Relaxed structures from a DFT study of Al substituting for Ni at the Σ7 (321)[-111] symmetric tilt grain boundary in CsCl-type NiAl

They can include metastable forms and reference structures, such as a clean host or a free molecule. Learned potentials proposed many of the starting structures, and made any amorphous part.

A periodic cell (103 Al and 101 Ni atoms), relaxed in r2SCAN with the first 30 atoms held:
204
Lattice="8.267 -6.1864 0 6.6136 6.1864 0 0 0 26.4882" pbc="T T T"
Ni 4.889 -1.065 0.619
Ni 9.85 -1.065 0.619
Al 2.415 -1.02 0.623
Al 7.375 -1.02 0.623
Al 12.336 -1.02 0.623
Ni 6.543 5.121 0.619
Al 7.396 -4.945 1.087
Al 4.09 1.241 1.087
Al 9.05 1.241 1.087
Ni 1.607 1.285 1.193
Ni 6.567 1.285 1.193
Ni 11.527 1.285 1.193
Al 2.444 1.019 24.663
Al 7.404 1.019 24.663
Al 12.364 1.019 24.663
Ni 3.351 -1.249 24.97
Al 5.839 -1.201 24.968
Ni 8.311 -1.249 24.97
Al 10.8 -1.201 24.968
Ni 13.272 -1.249 24.97
Al 7.493 4.985 24.968
Ni 8.145 -5.233 25.117
Ni 4.839 0.953 25.117
Ni 9.799 0.953 25.117
Ni 6.596 -3.211 26.038
Al 9.125 -3.242 26.006
Al 5.818 2.944 26.006
Al 10.779 2.944 26.006
Ni 3.29 2.975 26.038
Ni 8.25 2.975 26.038
Ni 6.428 -2.781 2.063
Ni 11.388 -2.78 2.064
Al 3.991 -2.744 2.133
Al 8.951 -2.742 2.131
Al 5.645 3.443 2.134
Ni 8.081 3.405 2.067
Al 0.763 -0.502 2.789
Ni 3.26 -0.47 2.775
Al 5.724 -0.5 2.793
Ni 8.22 -0.466 2.771
Al 10.684 -0.497 2.792
Ni 13.179 -0.465 2.766
Ni 8.14 -4.51 3.514
Al 2.364 1.677 3.548
Ni 4.83 1.676 3.522
Ni 9.792 1.677 3.526
Al 12.283 1.676 3.548
Al 7.324 1.674 3.553
Ni 4.876 -2.292 4.349
Al 7.336 -2.282 4.309
Ni 9.827 -2.284 4.347
Al 12.295 -2.281 4.308
Al 8.991 3.902 4.313
Ni 6.523 3.895 4.356
Ni 1.561 -0.078 5.054
Al 4.042 -0.078 5.086
Ni 6.523 -0.079 5.068
Al 9 -0.074 5.085
Ni 11.481 -0.07 5.067
Al 13.956 -0.076 5.067
Ni 6.511 -4.051 5.843
Al 8.991 -4.059 5.835
Ni 3.212 2.135 5.846
Al 5.684 2.116 5.845
Ni 8.173 2.134 5.852
Al 10.647 2.127 5.857
Ni 3.225 -1.856 6.604
Ni 8.19 -1.863 6.604
Al 5.701 -1.845 6.626
Al 10.667 -1.838 6.609
Ni 4.889 4.329 6.594
Al 7.363 4.348 6.629
Ni 8.117 -5.817 7.34
Al 2.345 0.358 7.308
Al 7.322 0.36 7.336
Al 12.28 0.372 7.339
Ni 4.824 0.351 7.399
Ni 9.794 0.356 7.388
Al 7.337 -3.611 8.137
Al 4.047 2.574 8.142
Ni 6.519 2.594 8.148
Al 9.001 2.574 8.133
Ni 4.866 -3.575 8.198
Ni 9.829 -3.567 8.155
Ni 6.601 -1.414 8.893
Al 9.035 -1.384 8.949
Ni 11.551 -1.42 8.863
Al 5.737 4.801 8.916
Ni 8.246 4.777 8.948
Al 4.075 -1.383 8.953
Al 8.936 -5.389 9.547
Ni 3.082 0.79 9.517
Al 10.618 0.73 9.63
Al 5.674 0.752 9.634
Ni 8.088 0.782 9.588
Ni 13.042 0.777 9.604
Ni 8.199 -3.12 10.42
Al 7.404 3.047 10.42
Ni 9.873 3.018 10.399
Ni 4.935 3.096 10.426
Al 5.72 -3.015 10.502
Al 10.671 -3.029 10.469
Ni 6.678 5.234 11.241
Al 12.344 -0.985 11.334
Al 2.526 -1.026 11.43
Al 7.419 -0.979 11.424
Al 3.993 1.231 11.578
Al 7.377 -4.985 11.73
Ni 1.551 1.222 11.664
Al 9.039 1.214 11.719
Ni 11.527 1.273 11.73
Ni 6.494 1.315 11.817
Ni 10.004 -0.938 11.979
Ni 5.068 -0.85 12.197
Al 5.795 3.49 12.699
Ni 6.617 -2.974 12.798
Al 9.056 -2.961 12.762
Ni 11.638 -2.983 12.771
Al 4.064 -2.944 12.781
Ni 8.229 3.239 12.762
Al 2.446 1.045 13.825
Al 5.046 0.996 13.817
Ni 8.314 -5.11 13.887
Al 7.643 1.014 13.875
Ni 10.044 1.026 13.873
Al 12.476 1.011 13.881
Al 10.831 -1.288 14.365
Ni 3.402 -1.213 14.436
Al 7.514 4.964 14.359
Al 5.897 -1.411 14.476
Ni 8.358 -1.299 14.467
Ni 13.305 -1.266 14.539
Ni 3.594 2.696 15.289
Ni 8.506 2.793 15.309
Ni 6.827 -3.457 15.38
Al 9.264 -3.437 15.403
Al 10.911 2.713 15.411
Al 6.031 2.83 15.408
Ni 6.617 0.479 15.945
Ni 11.648 0.442 16.045
Ni 1.723 0.469 16.023
Al 9.176 0.504 16.066
Al 14.142 0.489 16.08
Al 4.169 0.468 16.174
Al 2.608 -1.681 16.827
Ni 5.098 -1.699 16.824
Al 7.566 -1.663 16.824
Ni 10.047 -1.668 16.805
Al 12.518 -1.702 16.831
Ni 6.77 4.535 16.842
Al 5.903 -3.915 17.601
Ni 8.375 -3.89 17.62
Al 2.602 2.288 17.578
Ni 5.076 2.288 17.602
Al 7.567 2.28 17.575
Ni 10.024 2.289 17.625
Al 5.903 0.079 18.346
Ni 8.386 0.079 18.348
Ni 13.329 0.066 18.343
Al 0.936 0.09 18.363
Ni 3.402 0.067 18.394
Al 10.855 0.076 18.358
Al 4.24 -2.125 19.137
Ni 6.72 -2.127 19.122
Al 9.201 -2.119 19.125
Ni 11.675 -2.134 19.119
Al 5.892 4.062 19.129
Ni 8.367 4.061 19.129
Al 7.523 -4.341 19.896
Ni 9.996 -4.321 19.868
Al 9.177 1.849 19.899
Al 4.222 1.85 19.895
Ni 6.693 1.86 19.861
Ni 11.648 1.857 19.878
Al 2.599 -0.358 20.625
Al 7.565 -0.356 20.606
Al 12.524 -0.362 20.607
Ni 5.1 -0.345 20.656
Ni 10.057 -0.347 20.656
Ni 6.747 5.839 20.662
Al 5.879 -2.566 21.404
Ni 8.359 -2.602 21.444
Al 10.84 -2.566 21.403
Al 7.531 3.619 21.406
Ni 5.053 3.584 21.452
Ni 10.011 3.582 21.455
Ni 6.621 -4.766 22.169
Al 9.142 -4.795 22.226
Ni 3.315 1.426 22.174
Al 5.836 1.392 22.222
Ni 8.274 1.423 22.172
Al 10.794 1.389 22.23
Ni 6.801 -0.784 22.847
Ni 11.761 -0.786 22.849
Ni 1.842 -0.785 22.855
Al 4.266 -0.728 22.884
Al 9.224 -0.732 22.883
Al 5.918 5.456 22.885
Al 7.484 -3.129 23.734
Ni 4.999 -3.029 23.663
Ni 9.959 -3.029 23.663
Al 4.177 3.057 23.736
Al 9.137 3.056 23.738
Ni 6.652 3.157 23.665

A periodic cell (103 Al and 101 Ni atoms), relaxed in r2SCAN with the first 30 atoms held:
204
Lattice="8.267 -6.1864 0 6.6136 6.1864 0 0 0 26.4882" pbc="T T T"
Ni 4.889 -1.065 0.619
Ni 9.85 -1.065 0.619
Al 2.415 -1.02 0.623
Al 7.375 -1.02 0.623
Al 12.336 -1.02 0.623
Ni 6.543 5.121 0.619
Al 7.396 -4.945 1.087
Al 4.09 1.241 1.087
Al 9.05 1.241 1.087
Ni 1.607 1.285 1.193
Ni 6.567 1.285 1.193
Ni 11.527 1.285 1.193
Al 2.444 1.019 24.663
Al 7.404 1.019 24.663
Al 12.364 1.019 24.663
Ni 3.351 -1.249 24.97
Al 5.839 -1.201 24.968
Ni 8.311 -1.249 24.97
Al 10.8 -1.201 24.968
Ni 13.272 -1.249 24.97
Al 7.493 4.985 24.968
Ni 8.145 -5.233 25.117
Ni 4.839 0.953 25.117
Ni 9.799 0.953 25.117
Ni 6.596 -3.211 26.038
Al 9.125 -3.242 26.006
Al 5.818 2.944 26.006
Al 10.779 2.944 26.006
Ni 3.29 2.975 26.038
Ni 8.25 2.975 26.038
Al 3.993 -2.75 2.131
Ni 6.429 -2.787 2.066
Ni 11.391 -2.786 2.07
Al 8.956 -2.75 2.135
Al 5.648 3.435 2.136
Ni 8.084 3.398 2.064
Al 0.767 -0.513 2.794
Ni 3.262 -0.479 2.775
Al 5.727 -0.51 2.795
Ni 8.223 -0.476 2.771
Al 10.688 -0.512 2.795
Ni 13.183 -0.482 2.775
Ni 8.142 -4.526 3.519
Ni 4.838 1.663 3.528
Ni 9.799 1.662 3.521
Al 12.29 1.66 3.549
Al 2.37 1.661 3.553
Al 7.33 1.662 3.552
Ni 4.878 -2.31 4.349
Al 7.343 -2.302 4.311
Al 12.306 -2.303 4.32
Al 8.997 3.881 4.312
Ni 9.838 -2.309 4.359
Ni 6.537 3.873 4.356
Ni 1.576 -0.107 5.065
Al 4.053 -0.099 5.087
Ni 6.535 -0.098 5.069
Al 9.01 -0.098 5.079
Ni 11.496 -0.099 5.069
Al 13.972 -0.102 5.086
Ni 6.526 -4.084 5.848
Al 9 -4.099 5.839
Al 10.658 2.097 5.847
Ni 3.221 2.104 5.855
Al 5.696 2.097 5.859
Ni 8.179 2.109 5.852
Ni 3.245 -1.894 6.599
Al 5.717 -1.873 6.617
Ni 8.208 -1.892 6.596
Al 10.682 -1.869 6.63
Ni 4.894 4.307 6.614
Al 7.37 4.312 6.636
Al 2.372 0.319 7.336
Al 7.334 0.334 7.346
Al 12.29 0.333 7.345
Ni 8.147 -5.867 7.385
Ni 4.842 0.315 7.395
Ni 9.795 0.334 7.364
Al 7.354 -3.655 8.139
Ni 9.829 -3.639 8.136
Al 4.054 2.533 8.137
Al 9.005 2.538 8.143
Ni 4.876 -3.608 8.175
Ni 6.529 2.575 8.189
Ni 6.598 -1.461 8.876
Al 9.055 -1.431 8.921
Ni 11.562 -1.449 8.934
Ni 8.256 4.738 8.925
Al 4.088 -1.432 8.958
Al 5.748 4.771 8.967
Al 8.962 -5.471 9.622
Ni 3.125 0.725 9.585
Al 5.668 0.695 9.63
Ni 8.1 0.727 9.615
Al 10.617 0.736 9.591
Ni 13.036 0.761 9.6
Ni 8.234 -3.159 10.407
Al 10.722 -3.19 10.394
Ni 4.94 2.997 10.405
Ni 9.872 2.99 10.419
Al 5.727 -3.097 10.489
Al 7.405 3.077 10.47
Ni 9.978 -1.058 11.303
Al 7.413 -1.037 11.334
Al 12.439 -1.051 11.369
Al 2.528 -1.041 11.418
Al 7.361 -4.989 11.716
Ni 1.588 1.227 11.727
Al 4.08 1.173 11.718
Ni 6.565 1.229 11.737
Ni 11.47 1.167 11.746
Ni 6.725 5.21 11.735
Al 9.034 1.138 11.754
Ni 5.076 -0.961 11.937
Ni 11.567 -2.985 12.71
Al 9.07 -2.884 12.717
Al 5.744 3.253 12.75
Al 4.108 -2.95 12.761
Ni 6.661 -2.945 12.792
Ni 8.28 3.201 12.771
Ni 8.309 -5.138 13.829
Al 10.786 -1.043 13.866
Al 2.542 1.068 13.862
Ni 5.022 1.079 13.871
Al 7.476 1.061 13.892
Al 12.455 1.124 13.89
Ni 9.941 1.204 13.911
Al 5.847 -1.219 14.347
Al 7.455 4.976 14.26
Ni 3.35 -1.235 14.42
Ni 13.219 -1.235 14.413
Ni 8.394 -1.237 14.588
Al 9.143 -3.513 15.321
Ni 6.758 -3.356 15.345
Ni 3.398 2.933 15.293
Ni 8.413 2.906 15.305
Al 5.885 2.786 15.375
Al 10.874 2.809 15.412
Ni 11.545 0.425 15.994
Ni 1.672 0.476 15.994
Ni 6.609 0.513 16.048
Al 14.085 0.535 16.034
Al 4.163 0.563 16.036
Al 9.066 0.709 16.06
Al 10.123 -1.562 16.539
Ni 6.778 4.554 16.748
Al 2.595 -1.619 16.816
Ni 5.044 -1.625 16.803
Al 7.472 -1.636 16.844
Al 12.649 -1.642 16.831
Al 5.866 -3.872 17.578
Ni 8.327 -3.861 17.605
Al 2.571 2.277 17.563
Ni 5.034 2.316 17.62
Al 7.513 2.347 17.584
Ni 9.99 2.363 17.641
Al 0.914 0.112 18.335
Ni 3.399 0.111 18.329
Ni 8.355 0.117 18.322
Ni 13.332 0.122 18.342
Al 5.867 0.118 18.362
Al 10.856 0.169 18.383
Al 4.229 -2.074 19.132
Ni 6.706 -2.096 19.131
Al 9.18 -2.091 19.127
Ni 11.664 -2.087 19.092
Al 5.89 4.099 19.12
Ni 8.364 4.097 19.123
Al 7.514 -4.307 19.895
Ni 9.983 -4.291 19.85
Al 4.202 1.881 19.891
Ni 6.677 1.893 19.874
Al 9.161 1.884 19.898
Ni 11.644 1.917 19.884
Al 2.596 -0.323 20.602
Al 7.555 -0.328 20.605
Ni 10.047 -0.325 20.646
Al 12.519 -0.331 20.604
Ni 6.747 5.867 20.644
Ni 5.092 -0.319 20.662
Al 5.875 -2.533 21.414
Al 10.834 -2.543 21.393
Ni 5.047 3.607 21.442
Al 7.527 3.65 21.403
Ni 8.354 -2.575 21.454
Ni 10.009 3.613 21.452
Al 9.137 -4.774 22.212
Ni 6.612 -4.741 22.165
Ni 3.305 1.446 22.161
Al 5.828 1.412 22.224
Ni 8.269 1.444 22.16
Al 10.789 1.411 22.22
Ni 1.837 -0.763 22.847
Ni 11.757 -0.768 22.845
Ni 6.8 -0.76 22.854
Al 4.26 -0.705 22.889
Al 9.223 -0.709 22.885
Al 5.915 5.48 22.883
Al 7.481 -3.123 23.736
Ni 4.993 -3.023 23.666
Ni 9.956 -3.019 23.659
Al 4.172 3.064 23.734
Al 9.131 3.065 23.735
Ni 6.644 3.17 23.657

A periodic cell (103 Al and 101 Ni atoms), relaxed in r2SCAN with the first 30 atoms held:
204
Lattice="8.267 -6.1864 0 6.6136 6.1864 0 0 0 26.4882" pbc="T T T"
Ni 4.889 -1.065 0.619
Ni 9.85 -1.065 0.619
Al 2.415 -1.02 0.623
Al 7.375 -1.02 0.623
Al 12.336 -1.02 0.623
Ni 6.543 5.121 0.619
Al 7.396 -4.945 1.087
Al 4.09 1.241 1.087
Al 9.05 1.241 1.087
Ni 1.607 1.285 1.193
Ni 6.567 1.285 1.193
Ni 11.527 1.285 1.193
Al 2.444 1.019 24.663
Al 7.404 1.019 24.663
Al 12.364 1.019 24.663
Ni 3.351 -1.249 24.97
Al 5.839 -1.201 24.968
Ni 8.311 -1.249 24.97
Al 10.8 -1.201 24.968
Ni 13.272 -1.249 24.97
Al 7.493 4.985 24.968
Ni 8.145 -5.233 25.117
Ni 4.839 0.953 25.117
Ni 9.799 0.953 25.117
Ni 6.596 -3.211 26.038
Al 9.125 -3.242 26.006
Al 5.818 2.944 26.006
Al 10.779 2.944 26.006
Ni 3.29 2.975 26.038
Ni 8.25 2.975 26.038
Ni 6.426 -2.786 2.064
Ni 11.388 -2.788 2.069
Al 3.989 -2.749 2.131
Al 8.952 -2.75 2.133
Al 5.644 3.434 2.137
Ni 8.08 3.399 2.064
Al 0.764 -0.512 2.796
Ni 3.257 -0.477 2.776
Al 5.723 -0.508 2.794
Ni 8.217 -0.476 2.768
Al 10.682 -0.513 2.79
Ni 13.179 -0.482 2.771
Ni 8.139 -4.523 3.518
Ni 4.83 1.662 3.532
Ni 9.793 1.662 3.517
Al 12.285 1.661 3.545
Al 2.365 1.66 3.558
Al 7.323 1.661 3.55
Ni 4.874 -2.311 4.345
Al 7.337 -2.3 4.309
Al 12.297 -2.308 4.32
Al 8.991 3.884 4.312
Ni 9.83 -2.308 4.353
Ni 6.531 3.871 4.357
Ni 1.566 -0.107 5.079
Al 4.043 -0.1 5.088
Ni 6.522 -0.095 5.072
Al 8.997 -0.098 5.072
Ni 11.479 -0.101 5.057
Al 13.956 -0.105 5.065
Ni 6.518 -4.081 5.843
Al 8.995 -4.093 5.841
Ni 8.17 2.111 5.847
Al 10.647 2.1 5.842
Ni 3.219 2.097 5.871
Al 5.689 2.1 5.859
Ni 3.234 -1.89 6.598
Al 5.707 -1.876 6.608
Ni 8.196 -1.888 6.599
Al 10.672 -1.873 6.624
Ni 4.884 4.305 6.613
Al 7.363 4.313 6.648
Ni 8.105 -5.868 7.327
Al 7.331 0.338 7.344
Ni 9.781 0.328 7.347
Al 12.27 0.336 7.324
Al 2.37 0.317 7.362
Ni 4.853 0.313 7.386
Al 7.346 -3.635 8.144
Ni 9.839 -3.632 8.145
Al 8.994 2.54 8.129
Ni 4.869 -3.604 8.169
Al 4.049 2.519 8.153
Ni 6.518 2.565 8.187
Al 4.07 -1.429 8.939
Ni 6.569 -1.439 8.863
Al 9.033 -1.447 8.922
Ni 11.559 -1.44 8.909
Ni 8.244 4.741 8.976
Al 5.735 4.758 8.964
Al 8.888 -5.451 9.506
Al 5.656 0.699 9.646
Ni 8.102 0.722 9.617
Al 10.605 0.72 9.566
Ni 13.013 0.756 9.567
Ni 3.064 0.73 9.675
Al 10.756 -3.137 10.392
Ni 9.885 2.924 10.384
Ni 4.943 2.996 10.433
Ni 8.293 -3.202 10.484
Al 5.732 -3.082 10.486
Al 7.414 3.032 10.456
Al 7.399 -1.034 11.305
Ni 9.956 -1.035 11.255
Al 2.649 -1.172 11.39
Al 12.402 -1.058 11.382
Ni 6.772 5.215 11.525
Al 7.237 -5.016 11.715
Ni 11.458 1.163 11.714
Al 1.484 1.114 11.826
Al 9.036 1.135 11.771
Al 4.132 1.178 11.776
Ni 6.579 1.239 11.766
Ni 5.109 -0.961 12.027
Al 4.126 -2.999 12.771
Ni 6.678 -2.952 12.804
Ni 11.55 -2.949 12.765
Al 9.061 -2.706 12.791
Ni 8.268 3.215 12.78
Al 5.757 3.296 12.76
Ni 8.356 -5.039 13.836
Ni 5.076 1.081 13.915
Al 7.52 1.05 13.913
Ni 9.989 1.105 13.925
Al 12.451 1.083 13.893
Al 2.645 1.102 14.013
Al 10.811 -1.19 14.347
Al 7.5 5.008 14.278
Ni 3.372 -1.259 14.399
Al 5.864 -1.231 14.384
Ni 13.292 -1.224 14.465
Ni 8.344 -1.211 14.595
Ni 8.463 2.85 15.327
Ni 3.537 2.862 15.33
Ni 6.809 -3.36 15.351
Al 9.255 -3.386 15.386
Al 5.959 2.797 15.383
Al 10.898 2.798 15.412
Ni 1.68 0.499 16.046
Al 14.121 0.547 16.044
Al 4.218 0.539 16.086
Ni 6.672 0.507 16.067
Ni 11.631 0.521 16.05
Al 9.168 0.564 16.095
Al 2.605 -1.623 16.811
Ni 5.091 -1.636 16.817
Ni 10.058 -1.633 16.808
Al 12.528 -1.623 16.827
Ni 6.752 4.561 16.775
Al 7.557 -1.64 16.863
Al 5.896 -3.861 17.591
Ni 8.366 -3.864 17.614
Al 2.595 2.325 17.57
Ni 5.067 2.339 17.612
Al 7.551 2.337 17.58
Ni 10.016 2.346 17.631
Ni 3.401 0.115 18.341
Ni 8.359 0.125 18.35
Ni 13.323 0.121 18.33
Al 0.921 0.111 18.354
Al 5.881 0.119 18.369
Al 10.843 0.121 18.36
Al 4.234 -2.079 19.133
Ni 6.711 -2.099 19.139
Al 9.195 -2.084 19.125
Ni 11.667 -2.093 19.116
Al 5.889 4.108 19.116
Ni 8.367 4.092 19.121
Al 7.52 -4.31 19.895
Ni 9.99 -4.292 19.859
Al 4.213 1.882 19.889
Ni 6.685 1.903 19.867
Al 9.172 1.884 19.901
Ni 11.643 1.899 19.874
Al 2.598 -0.328 20.607
Al 7.558 -0.326 20.611
Al 12.519 -0.33 20.602
Ni 5.09 -0.316 20.665
Ni 10.05 -0.315 20.659
Ni 6.746 5.865 20.655
Ni 8.357 -2.577 21.447
Al 5.876 -2.539 21.412
Al 10.836 -2.539 21.4
Ni 5.052 3.612 21.445
Al 7.53 3.65 21.405
Ni 10.012 3.611 21.457
Al 9.14 -4.775 22.217
Ni 6.618 -4.745 22.166
Ni 3.312 1.446 22.161
Al 5.833 1.415 22.22
Ni 8.273 1.445 22.168
Al 10.794 1.41 22.224
Ni 11.763 -0.768 22.85
Ni 1.842 -0.763 22.852
Ni 6.802 -0.762 22.854
Al 4.264 -0.705 22.891
Al 9.225 -0.71 22.887
Al 5.918 5.477 22.886
Al 7.483 -3.123 23.735
Ni 4.998 -3.022 23.665
Ni 9.959 -3.021 23.66
Al 4.176 3.065 23.734
Al 9.136 3.065 23.738
Ni 6.652 3.165 23.663

A periodic cell (102 Al and 102 Ni atoms), relaxed in r2SCAN with the first 30 atoms held:
204
Lattice="8.267 -6.1864 0 6.6136 6.1864 0 0 0 26.4882" pbc="T T T"
Ni 4.889 -1.065 0.619
Ni 9.85 -1.065 0.619
Al 2.415 -1.02 0.623
Al 7.375 -1.02 0.623
Al 12.336 -1.02 0.623
Ni 6.543 5.121 0.619
Al 7.396 -4.945 1.087
Al 4.09 1.241 1.087
Al 9.05 1.241 1.087
Ni 1.607 1.285 1.193
Ni 6.567 1.285 1.193
Ni 11.527 1.285 1.193
Al 2.444 1.019 24.663
Al 7.404 1.019 24.663
Al 12.364 1.019 24.663
Ni 3.351 -1.249 24.97
Al 5.839 -1.201 24.968
Ni 8.311 -1.249 24.97
Al 10.8 -1.201 24.968
Ni 13.272 -1.249 24.97
Al 7.493 4.985 24.968
Ni 8.145 -5.233 25.117
Ni 4.839 0.953 25.117
Ni 9.799 0.953 25.117
Ni 6.596 -3.211 26.038
Al 9.125 -3.242 26.006
Al 5.818 2.944 26.006
Al 10.779 2.944 26.006
Ni 3.29 2.975 26.038
Ni 8.25 2.975 26.038
Ni 6.431 -2.782 2.07
Ni 11.391 -2.782 2.07
Al 3.995 -2.744 2.138
Al 8.955 -2.744 2.138
Al 5.648 3.442 2.138
Ni 8.084 3.405 2.071
Al 0.766 -0.502 2.797
Ni 3.262 -0.47 2.776
Al 5.726 -0.502 2.798
Ni 8.223 -0.47 2.776
Al 10.687 -0.502 2.797
Ni 13.183 -0.469 2.776
Ni 8.143 -4.513 3.528
Ni 4.836 1.674 3.529
Ni 9.796 1.674 3.529
Al 2.368 1.673 3.557
Al 7.328 1.673 3.558
Al 12.288 1.673 3.558
Al 7.341 -2.287 4.319
Al 12.301 -2.287 4.319
Al 8.994 3.9 4.32
Ni 4.875 -2.293 4.363
Ni 9.837 -2.294 4.361
Ni 6.529 3.893 4.362
Ni 1.57 -0.08 5.073
Al 4.048 -0.079 5.092
Ni 6.531 -0.081 5.074
Al 9.008 -0.079 5.092
Ni 11.491 -0.08 5.073
Al 13.968 -0.079 5.092
Ni 6.522 -4.057 5.861
Al 8.999 -4.07 5.861
Ni 3.215 2.13 5.859
Al 5.692 2.116 5.861
Ni 8.175 2.129 5.861
Al 10.652 2.116 5.862
Ni 3.242 -1.864 6.612
Ni 8.202 -1.864 6.609
Al 5.714 -1.846 6.637
Al 10.674 -1.846 6.635
Ni 4.895 4.322 6.609
Al 7.367 4.341 6.636
Al 2.364 0.36 7.348
Al 7.324 0.359 7.348
Al 12.285 0.36 7.348
Ni 8.138 -5.838 7.401
Ni 4.83 0.349 7.4
Ni 9.791 0.348 7.401
Al 7.351 -3.619 8.148
Al 4.044 2.568 8.147
Al 9.005 2.567 8.149
Ni 4.871 -3.58 8.192
Ni 9.83 -3.579 8.191
Ni 6.524 2.605 8.191
Ni 6.604 -1.419 8.916
Ni 11.566 -1.419 8.911
Ni 8.259 4.768 8.911
Al 4.084 -1.386 8.97
Al 9.044 -1.387 8.969
Al 5.737 4.799 8.968
Al 8.961 -5.451 9.633
Al 5.653 0.738 9.632
Al 10.614 0.737 9.633
Ni 3.115 0.793 9.598
Ni 8.075 0.789 9.598
Ni 13.037 0.789 9.598
Ni 8.22 -3.152 10.411
Ni 4.913 3.034 10.412
Ni 9.875 3.037 10.413
Al 5.737 -3.05 10.487
Al 10.696 -3.046 10.488
Al 7.389 3.14 10.488
Al 2.505 -1.011 11.417
Al 7.471 -1.012 11.423
Al 12.429 -1.012 11.418
Al 7.381 -4.978 11.723
Al 4.073 1.207 11.724
Al 9.034 1.209 11.723
Ni 1.602 1.258 11.725
Ni 6.561 1.257 11.724
Ni 11.522 1.259 11.726
Ni 5.073 -0.948 11.885
Ni 10.035 -0.943 11.902
Ni 6.728 5.244 11.905
Ni 6.619 -2.97 12.797
Ni 11.58 -2.969 12.798
Al 4.091 -2.939 12.763
Al 9.051 -2.939 12.762
Al 5.744 3.247 12.762
Ni 8.274 3.218 12.798
Ni 8.331 -5.117 13.865
Al 2.537 1.024 13.867
Al 7.499 1.024 13.866
Al 12.459 1.022 13.866
Ni 5.023 1.069 13.866
Ni 9.984 1.07 13.865
Al 5.824 -1.238 14.337
Al 10.783 -1.239 14.34
Al 7.477 4.948 14.341
Ni 3.348 -1.281 14.442
Ni 8.305 -1.283 14.44
Ni 13.266 -1.284 14.441
Ni 6.791 -3.404 15.319
Ni 3.485 2.782 15.32
Ni 8.444 2.782 15.32
Al 9.227 -3.439 15.384
Al 5.92 2.748 15.384
Al 10.88 2.748 15.384
Ni 1.695 0.476 16.023
Al 4.19 0.505 16.044
Ni 6.655 0.475 16.021
Al 9.15 0.504 16.043
Ni 11.616 0.476 16.022
Al 14.11 0.504 16.043
Al 2.587 -1.668 16.803
Ni 5.08 -1.671 16.776
Al 7.546 -1.668 16.802
Ni 10.039 -1.671 16.776
Al 12.506 -1.668 16.803
Ni 6.733 4.516 16.777
Al 5.878 -3.894 17.566
Ni 8.344 -3.887 17.609
Al 2.572 2.293 17.567
Ni 5.037 2.299 17.609
Al 7.532 2.292 17.566
Ni 9.997 2.299 17.608
Al 0.904 0.085 18.338
Ni 3.381 0.088 18.318
Al 5.865 0.085 18.338
Ni 8.342 0.087 18.318
Al 10.825 0.085 18.338
Ni 13.302 0.088 18.318
Al 4.219 -2.109 19.107
Ni 6.695 -2.121 19.104
Al 9.179 -2.109 19.107
Ni 11.655 -2.121 19.105
Al 5.873 4.078 19.107
Ni 8.348 4.065 19.104
Al 7.504 -4.333 19.882
Ni 9.975 -4.314 19.856
Al 4.197 1.854 19.883
Ni 6.668 1.872 19.854
Al 9.157 1.853 19.882
Ni 11.628 1.872 19.855
Al 2.587 -0.352 20.593
Al 7.547 -0.352 20.593
Al 12.507 -0.351 20.593
Ni 5.08 -0.341 20.645
Ni 10.041 -0.341 20.646
Ni 6.734 5.846 20.646
Al 5.868 -2.559 21.393
Ni 8.349 -2.597 21.437
Al 10.828 -2.559 21.393
Ni 5.042 3.59 21.437
Al 7.521 3.627 21.393
Ni 10.003 3.59 21.437
Ni 6.614 -4.759 22.158
Al 9.134 -4.791 22.214
Ni 3.307 1.427 22.158
Al 5.827 1.395 22.214
Ni 8.267 1.427 22.158
Al 10.787 1.396 22.214
Ni 1.837 -0.781 22.844
Ni 6.797 -0.781 22.844
Ni 11.757 -0.781 22.844
Al 4.259 -0.727 22.878
Al 9.219 -0.727 22.878
Al 5.912 5.459 22.878
Al 7.481 -3.128 23.73
Ni 4.996 -3.029 23.658
Ni 9.956 -3.029 23.659
Al 4.174 3.059 23.73
Al 9.134 3.058 23.73
Ni 6.649 3.158 23.658
